Computed properties of KSe8 (I-4m2)

KSe8 was derived from NaO8 (C2; itself a constructed crystal) by replacing Na by K, then replacing O by Se.

Method
We optimised the atoms and lattice with plane-wave PBEsol in our DFT code, keeping the symmetry. For comparison we relaxed it with the hybrid HSE06 (our DFT code) and the machine-learned potential SevenNet-0.

Computing times, on virtual CPUs of a shared AMD EPYC server
Method | k-points | One run
PBEsol (our DFT code) | 5×5×5 | 66 s on 1 CPU
r2SCAN (our DFT code) | 5×5×5 | 39 s on 1 CPU
MS-B86bl (VASP) | 5×5×5 | not given
HSE06 (our DFT code) | 5×5×5 | 55 s on 8 CPUs
HSE06 (VASP) | 6×6×6 | not given
SevenNet-0 | n/a | under 1 s on 1 CPU
One run is the wall time to compute the 9-atom cell from scratch, at fixed geometry with those k-points, plus any analysis of its bands, orbitals and charges, which differs between methods. HSE06 (VASP) takes its exact exchange from every second k-point along each axis.

The cell's proportions changed by 58% as it relaxed. HSE06 tends to make a metal's bands too wide and its moments too large, so a GGA is often nearer to measurement. The density of states is a broadened average over interpolated bands, and can be 20% or more from the value at the Fermi level itself.

Structure
The crystal is tetragonal (I-4m2). Its primitive cell in POSCAR format:
KSe8
1.0
5.4063 -5.4271 -0.4738
5.4063 5.4271 -0.4738
-4.9577 0 5.5933
Se K
8 1
Direct
0.5836 0.5591 0.7095
0.4409 0.4164 0.2905
0.0543 0.222 0.7095
0.778 0.9457 0.2905
0.778 0.4164 0.2905
0.5836 0.222 0.7095
0.0543 0.5591 0.7095
0.4409 0.9457 0.2905
0.9642 0.0358 0

Properties
Property | Method and value
Formation energy (eV/atom) | PBEsol gives −0.072, HSE06 gives −0.077, SevenNet-0 gives −0.220
Volume per atom (Å³) | PBEsol gives 33.64, HSE06 gives 36.30, SevenNet-0 gives 36.22
Density of states at E_F (states/eV per atom) | PBEsol gives 0.36, HSE06 gives 0.32
Highest phonon at Γ (cm⁻¹) | PBEsol gives 281, HSE06 gives 276, SevenNet-0 gives 236

It has no band gap in PBEsol, and the states at the Fermi level are mainly Se p. It has none in HSE06 either. MS-B86bl in the program VASP disagrees on the volume per atom, giving 43.08 Å³. LDA in the program Quantum ESPRESSO disagrees on the volume per atom, giving 30.76 Å³.

Stability
At 0 K, PBEsol finds almost no stiffness against one strain.